Relaxed surfaces of Sr3Hf2O7 (Pbcn)

Miller indices refer to the conventional cell with roughly a = 20.8 Å, b = 5.8 Å, c = 5.8 Å. A slab's termination, or an adsorbate's site, needn't be the most stable one. Unless it was free, the lattice is the bulk crystal's, which may come from another functional.

A (111) slab (24 Hf, 84 O and 36 Sr atoms), relaxed in r2SCAN+rVV10:
144
Lattice="8.1509 0 0 -4.0481 21.2777 0 0 0 27.422" pbc="T T F"
Sr 1.969 9.664 8.108
Sr -0.055 20.303 8.108
O 2.154 1.201 8.216
O 5.802 1.159 8.173
O 0.132 11.839 8.215
O 3.781 11.801 8.173
Sr -0.056 2.545 8.497
Sr -2.08 13.184 8.496
O 1.973 7.208 8.671
O -0.052 17.847 8.67
Sr 3.99 2.67 8.838
Sr 1.967 13.309 8.837
O 0 4.895 9.281
O -2.025 15.534 9.28
O 3.93 4.973 9.377
Hf -0.004 6.925 9.383
Hf 3.948 6.963 9.407
O 1.906 15.612 9.376
Hf -2.028 17.563 9.382
Hf 1.923 17.601 9.407
O 6.052 6.997 9.488
O 0.012 9.053 9.522
O 3.937 9.074 9.527
O 4.027 17.636 9.488
O -2.013 19.691 9.521
O 1.911 19.712 9.529
Hf 6.071 0.468 10.037
Hf 4.047 11.107 10.036
Hf 1.926 0.452 10.073
O -0.079 0.683 10.051
Hf -0.098 11.092 10.072
O -2.102 11.324 10.052
O 3.996 0.31 10.334
O 1.973 10.949 10.333
O 5.891 2.432 10.719
O 3.868 13.071 10.72
O 2.101 2.404 10.833
O 0.08 13.043 10.832
Sr 6.068 4.798 11.006
Sr 4.043 15.437 11.006
Sr 1.962 4.775 11.109
Sr -0.062 15.414 11.109
O 0.322 6.825 11.285
O 3.619 6.883 11.316
O -1.702 17.463 11.285
O 1.594 17.521 11.316
Sr 6.033 8.708 11.5
Sr 4.009 19.346 11.499
Sr 1.961 8.788 11.817
Sr -0.063 19.427 11.817
O -0.39 10.478 12.09
O 4.309 10.549 12.101
O -2.415 21.116 12.09
O 2.284 21.187 12.101
Sr 4.049 1.934 12.417
Sr 2.025 12.572 12.416
Sr -0.085 1.889 12.452
Sr -2.11 12.527 12.452
O -0.237 4.302 12.87
O 4.207 4.311 12.94
O 6.049 6.611 12.924
O -2.26 14.942 12.869
O 2.182 14.95 12.941
O 4.025 17.251 12.923
Hf -0.086 6.306 13.339
Hf 4.029 6.312 13.345
Hf -2.11 16.945 13.339
Hf 2.005 16.951 13.345
O 1.973 6.025 13.524
O -0.051 16.664 13.525
O 0.271 8.287 13.704
O 3.668 8.308 13.718
O -1.753 18.925 13.704
O 1.643 18.947 13.718
O 1.966 10.569 13.898
O -0.058 21.207 13.897
Hf -0.09 10.282 14.078
Hf 4.025 10.288 14.083
Hf -2.114 20.921 14.077
Hf 2.001 20.927 14.083
O 1.756 1.644 14.481
O 6.041 9.983 14.498
O -0.268 12.283 14.482
O 4.016 20.621 14.499
O 6.198 1.652 14.553
O 4.175 12.292 14.552
Sr 1.913 4.022 15.006
Sr 6.048 4.067 14.97
Sr -0.11 14.66 15.005
Sr 4.024 14.706 14.97
O -0.371 6.045 15.321
O 4.329 6.117 15.332
O -2.394 16.685 15.321
O 2.306 16.756 15.332
Sr 1.977 7.806 15.605
Sr -0.047 18.445 15.605
Sr 6.056 7.886 15.922
Sr 4.032 18.526 15.923
O 0.32 9.711 16.106
O 3.617 9.77 16.137
O -1.704 20.351 16.106
O 1.593 20.409 16.137
Sr 4.001 1.18 16.313
Sr 1.976 11.819 16.313
Sr -0.105 1.157 16.416
Sr -2.129 11.796 16.416
O 3.859 3.551 16.59
O 1.838 14.19 16.589
O 0.071 3.523 16.702
O -1.953 14.162 16.703
O 1.965 5.645 17.089
O -0.058 16.284 17.088
Hf 4.036 5.502 17.35
Hf 2.013 16.142 17.349
O 6.04 5.27 17.37
Hf -0.109 5.487 17.386
O 4.017 15.911 17.371
Hf -2.132 16.126 17.385
O 0.002 7.521 17.895
O 3.927 7.542 17.9
O 6.038 9.597 17.934
O -2.02 18.16 17.893
O 1.903 18.181 17.901
O 4.014 20.236 17.934
O 2.033 0.982 18.046
Hf -0.009 9.631 18.015
Hf 3.943 9.67 18.04
O 0.009 11.621 18.045
Hf -2.033 20.271 18.015
Hf 1.919 20.309 18.04
O 5.963 1.06 18.142
O 3.939 11.699 18.141
Sr 1.972 3.285 18.585
Sr -0.052 13.925 18.584
O 1.966 9.386 18.751
O -0.058 20.025 18.752
Sr 6.019 3.41 18.926
Sr 3.995 14.049 18.925
O 0.157 4.793 19.249
O 3.807 4.756 19.207
O -1.864 15.435 19.249
O 1.784 15.394 19.206
Sr 1.97 6.93 19.314
Sr -0.055 17.569 19.314

A (111) slab (40 Hf, 140 O and 60 Sr atoms), relaxed in r2SCAN+rVV10:
240
Lattice="8.1509 0 0 -4.0481 21.2777 0 0 0 35.4219" pbc="T T F"
Sr 1.918 9.655 8.084
Sr -0.107 20.296 8.082
O 2.067 1.245 8.201
O 5.766 1.192 8.158
O 3.745 11.832 8.159
O 0.043 11.885 8.203
Sr -0.119 2.574 8.525
Sr -2.145 13.212 8.523
O 1.91 7.216 8.7
O -0.115 17.853 8.699
Sr 3.929 2.685 8.813
Sr 1.906 13.324 8.813
O -0.064 4.934 9.324
O -2.088 15.572 9.323
O 3.866 4.99 9.388
Hf -0.072 6.967 9.413
Hf 3.885 6.981 9.429
O -0.061 9.078 9.436
O 1.841 15.628 9.388
Hf -2.096 17.605 9.411
Hf 1.86 17.62 9.428
O -2.085 19.715 9.437
O 5.986 7.02 9.531
O 3.871 9.088 9.506
O 3.962 17.658 9.53
O 1.847 19.726 9.503
Hf 1.863 0.453 10.042
Hf 6.005 0.48 10.019
Hf -0.161 11.092 10.042
Hf 3.982 11.12 10.02
O 8.01 0.677 10.086
O 5.987 11.317 10.086
O 3.931 0.327 10.277
O 1.908 10.967 10.278
O 5.82 2.445 10.703
O 3.796 13.085 10.703
O 2.022 2.411 10.819
O -0.002 13.049 10.822
Sr 5.996 4.814 11.006
Sr 3.971 15.453 11.005
Sr 1.878 4.785 11.102
Sr -0.145 15.424 11.1
O 0.26 6.927 11.327
O 3.55 6.909 11.341
O 1.527 17.55 11.34
O -1.765 17.563 11.326
Sr 5.962 8.75 11.551
Sr 3.938 19.389 11.55
Sr 1.909 8.846 11.845
Sr -0.115 19.484 11.844
O -0.339 10.41 12.059
O 4.176 10.55 12.082
O -2.363 21.051 12.059
O 2.149 21.185 12.08
Sr -0.143 1.902 12.431
Sr 3.958 1.938 12.378
Sr -2.166 12.542 12.43
Sr 1.934 12.578 12.378
O -0.313 4.336 12.772
O -2.34 14.974 12.776
O 2.126 14.956 12.949
O 4.148 4.317 12.951
O 5.985 6.644 12.971
O 3.96 17.285 12.972
Hf -0.133 6.309 13.344
Hf -2.157 16.949 13.343
Hf 3.945 6.332 13.352
Hf 1.921 16.971 13.351
O 1.907 6.019 13.545
O -0.117 16.656 13.542
O 3.595 8.311 13.776
O 1.569 18.949 13.779
O 0.16 8.271 13.932
O 1.911 10.613 13.917
O -1.861 18.91 13.927
O -0.114 21.254 13.918
Hf -0.126 10.338 14.097
Hf 3.962 10.315 14.1
Hf -2.151 20.976 14.096
Hf 1.937 20.953 14.099
O 3.964 20.649 14.348
O 1.592 1.715 14.36
O 5.989 10.012 14.351
O -0.43 12.355 14.357
O 6.192 1.678 14.581
O 4.164 12.316 14.589
Sr 5.92 4.057 14.885
Sr 3.899 14.697 14.882
Sr 1.882 4.016 15.038
Sr -0.143 14.656 15.038
O -0.468 5.804 15.282
O 4.332 6.039 15.325
O -2.49 16.446 15.282
O 2.308 16.675 15.323
Sr 1.925 7.968 15.734
Sr -0.1 18.608 15.734
Sr 6.023 7.916 15.769
Sr 3.998 18.555 15.769
O 3.686 9.845 16.117
O 1.663 20.488 16.117
O 0.176 10.083 16.158
O -1.851 20.716 16.157
Sr -0.125 1.142 16.316
Sr -2.147 11.781 16.318
Sr 4.037 1.116 16.486
Sr 2.017 11.757 16.482
O 3.791 3.515 16.652
O 1.76 14.153 16.659
O 0.166 3.452 16.98
O 1.94 5.781 17.045
O -1.854 14.093 16.976
O -0.084 16.425 17.049
Hf -0.115 5.48 17.304
Hf 3.979 5.469 17.297
Hf -2.139 16.119 17.304
Hf 1.956 16.108 17.296
O 6.015 5.24 17.572
O -0.331 7.543 17.599
O 3.991 15.873 17.568
O -2.362 18.181 17.604
O 4.215 7.49 17.823
O 2.197 18.13 17.818
O 6.02 9.793 17.85
O 3.995 20.437 17.854
Hf -0.096 9.564 18.125
Hf 3.999 9.553 18.118
Hf -2.12 20.202 18.126
Hf 1.975 20.192 18.118
O 5.738 0.94 18.445
O 1.944 9.252 18.376
O 3.718 11.581 18.442
O -0.08 19.886 18.373
O 2.123 0.88 18.763
O 0.092 11.519 18.77
Sr 1.866 3.276 18.94
Sr -0.153 13.917 18.936
Sr 6.031 3.252 19.104
Sr 4.008 13.891 19.106
O 3.708 4.95 19.264
O 0.198 5.188 19.305
O 1.687 15.595 19.265
O -1.827 15.823 19.305
Sr 1.958 7.065 19.688
Sr 6.012 7.117 19.653
Sr -0.065 17.703 19.688
Sr 3.989 17.756 19.653
O -0.448 8.994 20.097
O 4.352 9.23 20.14
O -2.472 19.636 20.098
O 2.325 19.864 20.139
Sr 4.026 0.377 20.384
Sr 2.002 11.017 20.384
Sr -0.015 0.336 20.539
Sr -2.036 10.977 20.537
O -0.281 2.717 20.833
O -2.308 13.356 20.841
O 4.314 2.678 21.065
O 6.046 5.021 21.071
O 2.292 13.318 21.062
O 4.023 15.662 21.074
Hf -0.078 4.718 21.322
Hf 4.01 4.695 21.325
Hf 1.987 15.334 21.326
Hf -2.101 15.358 21.323
O 1.973 4.42 21.505
O 3.724 6.762 21.49
O -0.051 15.057 21.504
O 1.697 17.4 21.495
O 0.289 6.722 21.646
O -1.733 17.362 21.643
O 1.977 9.014 21.877
O -0.048 19.655 21.88
Hf -0.062 8.701 22.07
Hf 4.017 8.724 22.078
Hf -2.085 19.34 22.071
Hf 1.993 19.362 22.079
O 1.758 0.077 22.473
O 6.05 8.389 22.451
O -0.264 10.716 22.471
O 4.026 19.026 22.45
O 6.224 0.059 22.646
O 4.196 10.697 22.649
Sr 1.95 2.455 23.044
Sr 6.049 2.491 22.992
Sr -0.075 13.095 23.044
Sr 4.027 13.131 22.991
O -0.292 4.483 23.34
O -2.313 15.125 23.342
O 4.223 4.623 23.363
O 2.199 15.26 23.363
Sr 1.974 6.187 23.577
Sr -0.049 16.826 23.578
Sr 6.073 6.283 23.871
Sr 4.048 16.922 23.872
O 0.334 8.124 24.081
O 3.624 8.106 24.095
O 1.601 18.748 24.096
O -1.691 18.761 24.082
Sr 2.006 10.248 24.32
Sr -0.019 20.887 24.322
Sr 6.039 10.22 24.416
Sr 4.016 20.858 24.416
O 3.886 1.984 24.6
O 1.862 12.622 24.602
O 0.088 1.948 24.719
O -1.936 12.588 24.719
O 1.976 4.066 25.144
O -0.047 14.706 25.144
O 6.048 3.716 25.336
O 4.025 14.356 25.336
Hf -0.098 3.913 25.402
Hf 4.045 3.941 25.38
Hf -2.121 14.553 25.403
Hf 2.021 14.58 25.38
O 0.012 5.946 25.916
O 6.049 8.013 25.891
O -2.011 16.585 25.919
O 4.025 18.652 25.892
O 3.945 5.956 25.986
Hf -0.001 8.052 25.992
Hf 3.956 8.066 26.009
O 0.018 10.043 26.034
O 1.921 16.595 25.985
Hf -2.025 18.69 25.994
Hf 1.932 18.706 26.011
O -2.005 20.682 26.034
O 3.947 10.099 26.098
O 1.924 20.739 26.099
Sr 1.978 1.709 26.609
Sr -0.045 12.348 26.608
O 1.974 7.817 26.722
O -0.05 18.457 26.723
Sr 6.028 1.821 26.899
Sr 4.003 12.459 26.897
O 3.841 3.148 27.219
O 1.817 13.789 27.221
O 0.139 3.201 27.263
Sr 1.965 5.378 27.338
O -1.883 13.841 27.264
Sr -0.058 16.015 27.34

A (100) slab (8 Hf, 28 O and 12 Sr atoms), relaxed in r2SCAN+rVV10:
48
Lattice="5.7442 0 0 0 5.7829 0 0 0 34.0668" pbc="T T F"
O 4.178 1.761 7.716
O 1.306 4.022 7.716
Sr 1.633 1.572 7.87
Sr 4.506 4.211 7.87
O 0.317 0.296 9.554
O 3.189 5.487 9.554
Hf 4.353 1.436 9.726
Hf 1.481 4.347 9.726
O 2.612 2.619 9.953
O 5.484 3.164 9.953
O 4.307 1.141 11.803
Sr 1.431 1.421 11.821
Sr 4.303 4.362 11.821
O 1.435 4.642 11.803
O 0.185 2.687 13.643
O 3.057 3.095 13.643
Hf 4.273 1.443 13.869
Hf 1.4 4.34 13.869
O 2.63 0.22 14.046
O 5.502 5.563 14.046
Sr 1.3 1.512 15.746
Sr 4.172 4.271 15.746
O 4.374 1.733 15.923
O 1.502 4.05 15.923
O 1.502 1.158 18.143
O 4.374 4.624 18.143
Sr 4.172 1.379 18.321
Sr 1.3 4.404 18.321
O 5.502 2.672 20.021
O 2.63 3.111 20.021
Hf 1.4 1.448 20.197
Hf 4.273 4.335 20.197
O 3.057 0.204 20.423
O 0.185 5.579 20.423
Sr 4.303 1.47 22.246
Sr 1.431 4.312 22.246
O 1.435 1.75 22.264
O 4.307 4.033 22.264
O 5.484 0.272 24.113
O 2.612 5.51 24.113
Hf 1.481 1.455 24.341
Hf 4.353 4.328 24.341
O 3.189 2.595 24.512
O 0.317 3.188 24.512
Sr 4.506 1.319 26.196
Sr 1.633 4.463 26.196
O 1.306 1.13 26.35
O 4.178 4.653 26.35

A (111) slab (24 Hf, 84 O and 36 Sr atoms), relaxed in r2SCAN+rVV10 with the first 54 atoms held:
144
Lattice="8.1509 0 0 -4.0481 21.2777 0 0 0 28.2185" pbc="T T F"
O 4.291 10.475 12.048
O -0.374 10.899 12.126
O -2.349 21.11 12.071
O 6.364 0.255 12.158
Sr 1.929 12.577 12.322
Sr -2.238 12.56 12.411
Sr 0.077 1.9 12.519
Sr 4.061 1.883 12.607
O 4.171 4.311 12.668
O -1.831 14.931 12.764
O 4.007 16.788 12.967
O -0.33 4.23 13.083
O 6.058 6.563 13.097
O 1.819 14.85 13.179
Hf -0.041 6.269 13.338
Hf 4.03 6.268 13.343
Hf -2.12 16.917 13.294
Hf 1.96 16.918 13.289
O 0.163 8.341 13.485
O 2.215 18.98 13.485
O 1.983 6.027 13.593
O -0.068 17.098 13.628
O 1.955 10.567 13.829
O -0.041 20.774 13.794
O 3.775 8.253 13.937
O -2.324 18.892 13.937
Hf -0.091 10.326 14.079
Hf 3.98 10.325 14.084
Hf -2.07 20.954 14.133
Hf 2.01 20.955 14.128
O 2.12 1.744 14.243
O 6.031 10.031 14.325
O 4.268 12.365 14.339
O 4.034 21.084 14.455
O 5.77 1.663 14.658
O -0.233 12.284 14.754
Sr -0.122 14.712 14.815
Sr 3.862 14.694 14.903
Sr 6.176 4.034 15.011
Sr 2.01 4.017 15.1
O 4.312 5.695 15.296
O -2.425 16.34 15.264
O -0.353 6.119 15.374
O 2.24 16.762 15.351
Sr 1.967 7.909 15.7
Sr 6.02 7.905 15.722
Sr -0.08 18.544 15.722
Sr 4.018 18.548 15.7
O 0.188 9.695 16.048
O 3.674 10.119 16.126
O 1.699 20.329 16.071
O -1.787 20.752 16.158
Sr -2.174 11.797 16.322
Sr 1.811 11.779 16.411
Sr 1.927 9.68 8.094
O 0.169 11.693 8.102
O 3.879 11.952 8.165
Sr -2.064 13.184 8.365
Sr 1.958 13.317 8.703
O 1.959 7.299 8.763
Sr 0.04 2.738 8.853
O -0.027 17.633 8.916
O -2.091 15.539 9.246
O 2.09 15.613 9.232
O 0.005 4.989 9.294
O 3.95 5.116 9.417
Hf 3.997 7.058 9.447
O 3.961 9.171 9.376
Hf -2.023 17.607 9.351
Hf 1.944 17.59 9.379
O 4.048 17.696 9.437
Hf 0.018 6.975 9.473
O -0.027 0.373 9.607
O 6.087 7.072 9.612
O -1.948 19.657 9.64
O 0.014 9.083 9.772
Hf 4.06 11.142 10.002
Hf -0.102 11.161 10.031
O -2.094 11.439 10.022
O 1.981 19.631 9.996
Hf 1.989 0.292 10.208
Hf 6.105 0.383 10.231
O 6.366 2.396 10.303
O 1.99 10.971 10.264
O 4.044 0.454 10.391
O 0.208 13.148 10.524
O 1.712 2.326 10.587
O 3.842 13.074 10.819
Sr 4.078 15.431 10.807
Sr 5.963 4.733 10.851
Sr -0.11 15.423 10.909
Sr 2.141 4.731 10.96
O 0.428 6.714 11.342
O 1.63 17.281 11.296
O -1.828 17.502 11.31
O 3.681 7.042 11.384
Sr 4.019 19.192 11.603
Sr 0.011 19.297 11.65
Sr 6.12 8.742 11.662
Sr 1.971 8.83 11.753
Sr 4.134 1.07 16.489
Sr -0.109 1.061 16.607
O 0.081 3.506 16.675
O 2.179 14.137 16.725
O 3.822 3.407 16.977
O -0.109 15.958 16.994
O 1.953 5.644 17.116
O -2.323 14.074 17.13
Hf -2.158 16.128 17.318
Hf 1.905 16.14 17.331
O 6.036 5.246 17.408
Hf -0.114 5.502 17.39
Hf 4.037 5.492 17.37
O 3.967 16.346 17.548
O -1.878 18.2 17.527
O 3.895 7.577 17.626
O 3.987 19.962 17.796
O 6.009 9.575 17.873
O 1.628 18.106 17.891
O -0.019 7.513 17.965
Hf -0.089 9.615 17.991
Hf 3.943 9.707 18.012
O -0.04 11.617 18.106
Hf -2.082 20.223 18.173
Hf 1.919 20.167 18.236
O 3.89 11.633 18.365
O -0.083 20.311 18.381
O 6.302 0.977 18.454
O 1.485 0.91 18.634
O 1.943 9.363 18.59
Sr 1.962 3.301 18.663
Sr -0.2 14.015 18.739
Sr 3.849 13.97 18.687
Sr 6.004 3.442 18.952
O 1.771 15.447 19.247
O 0.104 4.745 19.26
O 3.718 4.984 19.304
Sr 1.993 6.934 19.305
O -1.868 15.915 19.342
Sr 3.979 17.85 19.494
Sr -0.281 17.859 19.524
O -2.456 19.501 20.043
O 2.407 19.65 20.116
Sr 8.1 0.021 20.296

A (011) slab (24 Hf, 84 O and 36 Sr atoms), relaxed in r2SCAN+rVV10 with the first 48 atoms held:
144
Lattice="8.1509 0 0 0 20.8837 0 0 0 26.2264" pbc="T T F"
O 4.171 6.329 11.834
O 6.058 8.622 11.824
O 1.955 12.693 11.775
O 0.163 10.442 11.864
O 4.268 14.554 11.932
Sr 8.028 16.949 11.949
Sr 3.862 16.949 12.039
Sr 4.018 0 12.083
Sr 8.071 0 12.106
O 1.699 1.82 12.106
O 6.364 2.251 12.11
Sr 0.077 3.935 12.149
Hf 4.03 8.38 12.122
Hf 8.11 8.38 12.117
Hf 3.98 12.504 12.072
Hf 8.06 12.504 12.067
O 5.726 18.633 12.078
O 2.24 19.064 12.083
Sr 4.061 3.935 12.24
O 7.821 6.329 12.257
O 3.775 10.442 12.324
O 1.983 8.191 12.413
O 6.031 12.261 12.365
O 7.918 14.554 12.355
O 8.055 18.633 13.813
O 6.263 0 13.902
O 4.007 1.82 13.862
O 2.12 4.112 13.872
Sr 5.977 14.377 13.987
O 2.217 16.771 13.969
O 4.312 8.191 14.148
O 7.798 8.622 14.144
Sr 1.967 10.442 14.121
Sr 6.02 10.442 14.143
O 0.188 12.261 14.12
O 3.674 12.693 14.116
Sr 1.811 14.377 14.077
Hf 1.928 18.822 14.109
Hf 6.009 18.822 14.105
Hf 1.978 2.062 14.159
Hf 6.058 2.062 14.155
Sr 6.176 6.507 14.187
O 5.77 4.112 14.295
Sr 2.01 6.507 14.278
O 1.724 0 14.362
O 5.867 16.771 14.392
O 3.98 19.064 14.403
O 8.083 2.251 14.451
O 2.006 8.376 7.718
O 6.049 12.632 7.676
O 5.879 1.815 8.01
O 2.209 2.357 8.016
O 4.087 10.449 7.968
O 1.859 18.538 7.957
O 6.114 19.018 7.972
Hf 0.019 8.32 8.132
Hf 3.995 8.377 8.14
O 1.98 12.475 8.148
Hf 4.055 12.471 8.08
Hf 8.035 12.538 8.085
Sr 3.968 16.973 8.057
Sr 4.17 0.067 8.203
Sr 4.143 3.913 8.237
O 6.082 8.361 8.232
O 8.075 10.452 8.235
Sr 8.098 16.935 8.2
Sr 7.941 20.801 8.224
Sr 0.092 3.968 8.27
O 0.009 6.302 8.312
O 0.026 14.58 8.269
O 3.975 14.601 8.392
O 4.017 6.324 8.454
O 8.113 1.736 9.844
O 6.251 4.088 9.793
O 2.26 20.875 9.78
Sr 6.112 10.394 9.927
Sr 1.933 10.488 9.933
Sr 1.979 14.373 9.888
Sr 5.982 14.384 9.948
O 6.316 16.777 9.902
O 3.996 18.554 9.859
Hf 2.009 2.058 10.023
O 4.283 12.285 10.023
O 7.748 12.543 10.03
Hf 1.976 18.836 9.978
Hf 6.009 18.797 10.019
Hf 6.099 2.079 10.052
Sr 2.078 6.509 10.069
Sr 6.094 6.507 10.051
O 0.282 8.349 10.07
O 3.714 8.636 10.063
O 1.726 4.101 10.235
O 1.739 16.781 10.243
O 8.074 19.114 10.187
O 5.796 20.869 10.216
O 4.041 2.243 10.311
O 5.997 12.685 15.915
O 0.148 6.339 15.983
O 1.964 8.673 16.039
O 4.242 10.427 16.011
O 0.162 14.542 15.991
O 5.755 1.843 16.204
O 2.29 2.101 16.197
Hf 4.029 8.356 16.208
Hf 8.062 8.394 16.248
Hf 3.939 12.521 16.174
Hf 8.029 12.499 16.204
Sr 3.944 16.949 16.175
Sr 7.96 16.951 16.158
O 1.605 18.791 16.156
O 6.324 19.078 16.164
Sr 8.105 0.046 16.293
Sr 4.056 3.942 16.279
Sr 8.059 3.931 16.339
O 3.722 6.335 16.324
Sr 3.926 20.836 16.299
O 6.042 8.112 16.367
O 7.778 10.434 16.447
O 1.925 12.178 16.383
O 3.787 14.53 16.433
O 6.063 4.159 17.835
O 6.021 16.765 17.772
O 1.878 16.744 17.914
O 1.963 0.01 17.991
O 1.861 4.138 17.957
Sr 1.941 6.493 18.026
Sr 2.097 10.359 18.003
Sr 5.868 10.509 18.024
Sr 1.795 14.41 17.957
Sr 5.895 14.355 17.989
O 3.956 18.803 17.994
Hf 5.983 2.029 18.146
O 8.058 2.033 18.078
Hf 2.003 2.096 18.141
Hf 1.868 18.762 18.094
Hf 6.043 18.819 18.087
Sr 6.071 6.531 18.169
O 4.159 12.257 18.216
O 7.829 12.799 18.211
O 5.951 0.007 18.259
O 0.028 8.096 18.269
O 3.924 8.576 18.254
O 8.032 18.817 18.509
O 3.989 2.191 18.55

A (211) slab (24 Hf, 84 O and 36 Sr atoms), relaxed in r2SCAN+rVV10 with the first 62 atoms held:
144
Lattice="8.1509 0 0 0.0548 22.418 0 0 0 28.4467" pbc="T T F"
O 1.819 12.565 11.89
O 5.802 18.923 11.917
Hf 3.98 7.952 11.973
Hf 8.06 7.953 11.969
O 4.007 14.51 12.028
O 2.316 19.323 12.078
O 6.031 7.62 12.159
O 4.312 3.18 12.34
Hf 1.96 14.58 12.368
Hf 6.031 14.579 12.373
O 7.798 3.583 12.493
O 4.268 9.913 12.589
O 8.083 14.698 12.734
Sr 4.179 20.877 12.727
Sr 8.164 20.844 12.811
O 2.215 16.575 12.929
O 7.918 9.759 12.983
Sr 1.967 5.286 13.133
Sr 6.02 5.278 13.154
O 0.069 0.805 13.304
O 5.827 16.407 13.358
Sr 8.028 12.138 13.475
Sr 3.862 12.105 13.56
O 8.11 18.284 13.553
O 3.718 0.651 13.698
O 0.188 6.981 13.794
O 3.674 7.384 13.947
Hf 2.01 18.403 13.914
Hf 6.081 18.402 13.918
O 1.955 2.945 14.128
O 5.726 13.659 14.208
Hf 4.007 2.612 14.313
Hf 8.078 2.611 14.317
O 4.034 18.472 14.259
Sr 5.977 9 14.438
O 2.24 14.059 14.369
O 6.223 20.417 14.396
O 6.031 2.329 14.52
Sr 1.811 8.967 14.523
O 4.211 4.625 14.827
O 1.722 20.263 14.79
Sr 4.018 15.754 15.031
Sr 8.071 15.746 15.052
O 7.824 4.458 15.256
O 2.217 11.237 15.293
Sr 2.073 0.115 15.56
Sr 6.058 0.082 15.645
O 6.004 6.754 15.563
O 5.867 11.084 15.687
O 1.699 17.441 15.714
Hf 3.957 6.472 15.766
Hf 8.028 6.47 15.77
O 8.055 13.029 15.824
O 6.364 17.841 15.875
O 1.928 6.138 15.955
O 0.209 1.698 16.136
Hf 1.928 13.097 16.169
Hf 6.009 13.099 16.165
O 3.695 2.101 16.289
O 0.165 8.431 16.385
O 3.98 13.216 16.53
Sr 0.077 19.396 16.523
O 8.128 16.022 8.224
O 2.04 13.919 8.406
O 6.078 13.994 8.382
Hf 1.934 15.881 8.682
Hf 6.138 15.968 8.651
O 4.034 15.956 8.811
Sr 4.111 22.324 9.216
O 6.185 17.948 9.259
Sr 4.098 13.587 9.572
Sr 8.063 13.571 9.65
O 1.986 17.819 9.619
O 4.067 19.878 9.59
Sr 5.991 6.841 9.759
O 4.036 2.08 9.924
O 6.008 4.397 10.045
O 4.258 8.763 10.117
O 8.014 2.132 10.196
O 7.909 9.048 10.245
Hf 6.089 19.713 10.165
Hf 2.055 19.778 10.202
O 8.144 19.839 10.377
O 1.532 15.334 10.534
Hf 4.026 3.94 10.584
Hf 8.06 4.026 10.589
O 6.357 15.571 10.589
O 2.32 21.75 10.64
O 1.971 4.049 10.727
Sr 1.971 10.132 10.651
Sr 6.021 10.324 10.941
O 5.791 21.647 10.882
O 8.009 6.115 10.992
Sr 4.024 17.136 11.126
Sr 8.162 17.234 11.199
O 4.052 5.941 11.366
O 6.305 12.694 11.48
Sr 1.885 1.528 11.61
Sr 6.205 1.487 11.647
O 1.954 8.213 11.99
Sr 3.987 19.331 16.595
O 6.254 15.083 16.747
Sr 6.02 3.657 16.842
O 3.856 8.295 16.828
Sr 1.838 3.721 16.936
O 1.663 14.916 17.11
O 4.207 21.709 17.069
Sr 3.853 10.758 17.174
Sr 7.984 10.821 17.238
O 3.985 16.773 17.342
O 7.874 21.564 17.353
O 4.352 5.38 17.557
O 7.535 5.605 17.614
Hf 1.918 16.902 17.808
Hf 6.062 16.963 17.755
O 6.001 1.275 17.948
O 1.79 12.046 17.954
O 8.064 16.976 17.975
O 1.933 0.82 18.113
O 6.339 12.512 18.125
Hf 3.932 1.092 18.173
Hf 8.088 1.079 18.153
Sr 5.911 7.431 18.372
O 2.237 18.912 18.398
Sr 1.968 7.454 18.484
O 5.592 18.805 18.566
Sr 3.963 14.402 18.658
Sr 7.875 14.418 18.677
O 7.966 3.059 18.802
Sr 6.057 21.139 19.033
O 4.048 2.927 19.146
O 1.911 5.039 19.245
Hf 3.995 5.012 19.448
Hf 7.973 5.135 19.448
Sr 1.952 21.236 19.41
O 5.693 15.915 19.467
O 2.402 16.063 19.573
O 8.004 7.069 19.742
O 4.006 6.951 19.762
O 4.157 22.383 19.854
O 7.805 0.207 19.955
Sr 4.053 17.64 20.05
O 6.022 4.708 20.079
Sr 6.082 2.211 20.317
